Relaxed structures: Fddd Sc2S3(111) on R-3m LaCuO2(11-20)

1 cell of Sc2S3(111) on 2 of LaCuO2(11-20), with [1-10] along [1-100]; the film is strained by +4.2% and −1.4% in the plane and −0.6% along its normal. The learned potential PET-MAD placed the film on the substrate, for up to three pairs of terminations. DFT then relaxed up to 6 Å on each side of the interface, with the rest of the substrate held and the rest of the film rigid, and the same atoms of each slab alone.

The interface (20 Cu, 20 La, 40 O, 48 S and 32 Sc atoms), relaxed in r2SCAN+rVV10:
160
Lattice="-2.4254 6.178 0 -9.6824 -6.178 0 0 0 56" pbc="T T F"
La -10.89 -3.089 7.122
La -7.261 3.089 7.122
O -10.656 -0.858 7.208
O -4.602 -0.858 7.208
O -7.516 0.851 7.214
O -1.462 0.851 7.214
Cu -9.087 -0.001 7.273
Cu -3.033 -0.001 7.273
O -9.556 -3.694 8.918
Cu -7.867 -3.094 8.946
O -6.179 -2.49 8.914
La -6.062 -0.003 8.867
La -0.008 -0.003 8.867
O -5.927 2.484 8.918
Cu -4.239 3.084 8.946
O -2.551 3.688 8.914
O -10.765 -0.662 10.845
O -4.711 -0.662 10.845
Cu -9.083 0 10.842
Cu -3.029 0 10.842
La -10.892 -3.088 10.876
O -7.401 0.663 10.85
O -1.347 0.663 10.85
La -7.263 3.09 10.876
O -9.543 -3.747 12.755
Cu -7.868 -3.089 12.755
O -6.193 -2.431 12.755
La -6.054 0 12.755
La 0 0 12.755
O -5.915 2.431 12.755
Cu -4.24 3.089 12.755
O -2.565 3.746 12.755
La -4.841 -3.089 14.671
O -10.756 -0.658 14.671
O -4.702 -0.658 14.671
Cu -9.081 0 14.671
Cu -3.027 0 14.671
O -7.406 0.658 14.671
O -1.352 0.657 14.671
La -1.213 3.089 14.671
O -9.543 -3.747 16.587
Cu -7.868 -3.089 16.587
O -6.193 -2.431 16.587
La -6.054 0 16.587
La 0 0 16.587
O -5.915 2.432 16.587
Cu -4.24 3.089 16.587
O -2.565 3.746 16.587
La -4.841 -3.089 18.503
O -10.756 -0.658 18.503
O -4.702 -0.658 18.503
Cu -9.081 0 18.503
Cu -3.027 0 18.503
O -7.406 0.658 18.503
O -1.352 0.657 18.503
La -1.213 3.089 18.503
O -2.621 3.755 20.33
O -9.547 -3.73 20.404
Cu -7.875 -3.082 20.448
La -6.032 -0.006 20.428
La -0.026 0.004 20.374
Cu -4.289 3.106 20.417
O -6.187 -2.442 20.481
O -5.963 2.441 20.494
O -10.687 -0.613 22.223
Cu -8.997 -0.008 22.284
O -1.451 0.684 22.264
Cu -3.09 -0.038 22.354
O -7.296 0.611 22.381
La -7.306 3.041 22.374
La -1.312 3.117 22.377
O -4.757 -0.72 22.474
O -3.061 4.046 23.612
La -9.621 -6.091 23.985
O -9.428 -3.766 24.001
Cu -4.528 3.167 24.097
Cu -7.789 -3.115 24.331
La -6.113 -0.058 24.289
O -6.103 2.305 24.534
O -6.089 -2.395 24.617
S -8.918 0.623 25.275
Sc -7.507 2.697 25.911
S -2.228 5.23 26.609
S -2.627 1.706 26.821
S -3.277 -2.041 27.253
Sc -10.249 0.779 27.334
S -6.059 0.377 27.641
Sc -10.955 -2.759 28.032
S -6.437 -3.419 28.168
Sc -1.66 -0.217 28.171
Sc -4.489 2.17 28.518
S -9.289 -0.923 28.809
S -9.622 -4.698 29.069
Sc -4.947 -1.532 29.125
Sc -7.655 0.951 29.595
S -2.968 4.057 29.675
S -3.396 0.313 30.013
S -6.098 2.699 30.475
Sc -11.026 -0.346 30.655
S -6.541 -0.828 31.052
S -9.381 1.389 31.547
Sc -4.912 0.885 32
S -9.821 -2.173 32.054
S -0.447 0.225 32.57
Sc -8.237 -0.401 32.984
S -3.395 2.651 33.08
Sc -8.576 -4.105 33.439
S -3.796 -0.993 33.49
S -6.537 1.315 33.93
Sc -1.79 4.489 33.949
S -7.138 -2.224 34.435
Sc -2.202 0.778 34.414
S -9.876 0.082 34.874
Sc -5.097 3.198 34.925
S -10.28 -3.56 35.285
Sc -5.438 -0.511 35.378
S -3.543 5.043 35.796
S -3.85 1.261 36.31
Sc -8.765 -1.795 36.364
S -4.293 -2.299 36.816
S -7.13 -0.068 37.318
S -7.57 -3.63 37.825
Sc -2.661 -0.573 37.771
S -10.304 -1.233 38.341
Sc -5.986 -1.859 38.755
S -1.144 1.194 38.85
Sc -8.751 0.615 39.21
S -3.97 3.727 39.261
Sc -9.222 -3.147 39.72
S -4.286 -0.143 39.701
S -7.313 2.496 40.206
Sc -2.377 5.498 40.185
S -7.626 -1.376 40.645
Sc -2.846 1.74 40.696
S -8.03 -5.018 41.056
Sc -3.187 -1.968 41.149
S -10.975 -2.593 41.566
Sc -6.514 -3.253 42.135
S -1.599 -0.197 42.081
S -4.467 2.422 42.587
S -4.879 -1.526 43.089
S -7.76 1.102 43.587
Sc -2.803 4.098 43.559
S -8.072 -2.674 44.126
S -10.886 -0.336 44.543
Sc -6.16 2.865 44.461
Sc -6.549 -0.816 44.937
S -1.786 2.269 45.195
S -4.511 4.649 45.43
Sc -9.428 1.617 45.51
S -5.008 1.039 45.851
Sc -9.83 -2.206 46.148
Sc -0.403 0.258 46.276
S -5.355 -2.784 46.406
S -8.146 -0.267 46.874
Sc -3.513 2.969 46.994
S -8.719 -4.139 47.302
Sc -6.588 1.59 47.642
S -1.924 4.669 47.811
S -4.888 2.508 48.957

The strained slab of Fddd Sc2S3(111) alone (48 S and 32 Sc atoms), relaxed in r2SCAN+rVV10:
80
Lattice="-2.4254 6.178 0 -9.6824 -6.178 0 0 0 38.4" pbc="T T F"
S -8.952 1.277 7.319
S -2.246 5.317 8.457
Sc -7.256 2.212 8.629
S -2.713 1.774 8.97
Sc -10.324 0.835 9.272
S -5.705 4.084 9.391
S -6.067 0.415 9.871
Sc -11.019 -2.619 9.991
Sc -1.598 -0.158 10.115
S -6.408 -3.417 10.425
S -9.334 -0.844 10.845
Sc -4.418 2.204 10.76
S -9.627 -4.626 11.065
Sc -4.873 -1.557 11.339
S -2.965 4.157 11.726
Sc -7.692 0.934 11.812
S -3.354 0.311 12.143
Sc -11.049 -0.286 12.714
S -6.087 2.713 12.684
S -6.531 -0.841 13.203
S -9.381 1.401 13.677
Sc -4.912 0.897 14.13
S -9.821 -2.161 14.185
S -0.447 0.236 14.7
Sc -8.237 -0.389 15.114
S -3.395 2.663 15.21
Sc -8.577 -4.093 15.569
S -3.796 -0.981 15.62
S -6.537 1.327 16.061
Sc -1.79 4.501 16.079
Sc -2.202 0.789 16.544
S -7.138 -2.212 16.566
S -9.876 0.094 17.004
Sc -5.097 3.21 17.056
S -10.28 -3.548 17.416
Sc -5.438 -0.499 17.508
S -3.543 5.055 17.926
S -3.85 1.273 18.44
Sc -8.765 -1.783 18.494
S -4.293 -2.287 18.947
S -7.13 -0.057 19.448
Sc -2.661 -0.561 19.901
S -7.57 -3.619 19.956
S -10.304 -1.221 20.471
Sc -5.986 -1.847 20.885
S -1.144 1.206 20.981
Sc -8.751 0.627 21.34
S -3.971 3.739 21.391
Sc -9.222 -3.135 21.85
S -4.286 -0.131 21.831
S -7.313 2.508 22.337
Sc -2.377 5.51 22.315
S -7.626 -1.364 22.775
Sc -2.847 1.752 22.827
S -8.03 -5.006 23.187
Sc -3.187 -1.956 23.279
S -10.975 -2.581 23.697
S -1.599 -0.185 24.211
Sc -6.514 -3.241 24.265
S -4.468 2.433 24.718
S -4.879 -1.515 25.219
S -7.76 1.114 25.718
Sc -2.803 4.11 25.689
S -8.072 -2.662 26.257
Sc -6.16 2.877 26.591
S -10.886 -0.324 26.673
Sc -6.549 -0.804 27.067
S -1.786 2.281 27.326
Sc -9.428 1.629 27.64
S -4.511 4.661 27.56
S -5.008 1.051 27.981
Sc -9.83 -2.194 28.279
Sc -0.403 0.27 28.407
S -5.356 -2.773 28.536
S -8.147 -0.255 29.004
Sc -3.513 2.981 29.124
S -8.719 -4.127 29.432
Sc -6.589 1.602 29.772
S -1.924 4.681 29.941
S -4.888 2.52 31.088
